Relaxed structures from a DFT study of the aqueous cleavage of the Nb-O bond of NbO(OH)2-ONbO(OH)2 (a cluster model of Nb2O5) by HCl; 3 further explicit waters, its parts already together

They can include metastable forms and fragments. Learned potentials proposed many of the starting structures.

The reactants' complex (1 Cl, 11 H, 2 Nb and 10 O atoms, singlet), relaxed in B3LYP-D4 in a continuum of water:
24
pbc="F F F"
O 1.245 -2.157 0.215
Nb 0.789 -1.257 -1.2
O -1.227 -2.089 -1.593
O 1.237 -2.36 -2.725
O -0.348 0.206 -0.578
Nb -0.662 1.446 0.824
O -2.217 0.644 1.502
O -0.183 2.512 2.344
O -1.402 2.867 -0.212
Cl -3.449 -1.884 0.428
O 1.442 2.01 0.212
O 0.549 -0.103 2.059
O 2.247 0.063 -1.411
H -1.278 -2.986 -1.962
H 0.932 -2.197 -3.633
H 0.637 2.608 2.851
H -1.811 2.747 -1.085
H -2.65 -0.198 1.165
H 2.08 2.27 0.894
H 1.892 1.349 -0.389
H 0.204 -0.307 2.943
H 0.764 -0.961 1.629
H 3.173 -0.223 -1.364
H -1.965 -2 -0.915

The products' complex (1 Cl, 11 H, 2 Nb and 10 O atoms, singlet), relaxed in B3LYP-D4 in a continuum of water:
24
pbc="F F F"
O -0.493 -1.656 -0.35
Nb -0.431 -2.398 1.238
O -2.108 -3.208 1.677
O 0.939 -3.734 1.295
O -0.048 -1.067 2.52
Nb 1.057 1.965 0.267
O 2.564 2.805 0.342
O 1.694 0.227 -0.279
O 0.677 1.525 2.138
Cl -0.371 4.003 0.224
O 0.66 2.102 -1.936
O -1.18 1.024 0.098
O -0.196 -0.234 -2.883
H -2.874 -3.217 1.079
H 1.522 -3.944 0.547
H 1.058 -0.498 -0.433
H 1.275 1.83 2.84
H 0.2 -0.111 2.378
H 0.315 1.246 -2.335
H 0.084 2.817 -2.252
H -1.776 1.444 -0.542
H -1.153 0.074 -0.141
H -0.386 -0.812 -2.116
H -1.031 -0.183 -3.375

An intermediate (1 Cl, 11 H, 2 Nb and 10 O atoms, singlet), relaxed in B3LYP-D4 in a continuum of water:
24
pbc="F F F"
O -3.406 1.367 -0.694
Nb -1.681 1.589 -0.627
O -1.414 0.945 1.519
O -1.347 2.09 -2.481
O -1.052 -0.295 -0.838
Nb 0.182 -1.691 -0.771
O 1.692 -3.262 -0.008
O 0.21 -2.292 -2.396
O 1.818 -0.58 -0.689
Cl -1.34 -3.326 0.266
O -1.644 3.368 0.211
O 0.732 1.895 -0.421
O 0.391 -1.075 1.649
H -1.227 1.644 2.166
H -0.435 2.287 -2.749
H 1.278 -0.752 1.884
H 2.446 -0.639 -1.426
H 1.237 1.045 -0.496
H 2.517 -2.906 0.364
H -0.834 3.757 0.572
H 1.055 2.323 0.386
H -0.751 0.223 1.667
H 0.174 -1.75 2.313
H 1.401 -3.964 0.598

An intermediate (1 Cl, 11 H, 2 Nb and 10 O atoms, singlet), relaxed in B3LYP-D4 in a continuum of water:
24
pbc="F F F"
O -1.158 2.954 -0.965
Nb -0.389 1.427 -1.237
O -1.734 0.255 0.068
O -1.432 0.647 -2.673
O 0.711 1.475 0.636
Nb 1.276 0.138 2.118
O 2.341 -0.838 0.815
O 2.192 1.231 3.083
O -0.694 0.165 2.478
Cl 1.313 -1.782 3.643
O 0.684 -0.692 -1.365
O 1.191 2.017 -2.193
O -1.52 -2.303 -0.847
H -1.458 0.218 1.033
H -2.291 1.019 -2.93
H -2.073 -2.616 -1.58
H -1.089 -0.423 3.14
H 0.883 2.397 0.887
H 1.383 -0.835 -0.685
H 0.033 -1.417 -1.237
H 1.853 1.364 -2.475
H -1.818 -0.688 -0.222
H -1.499 -3.033 -0.209
H 3.295 -0.68 0.716
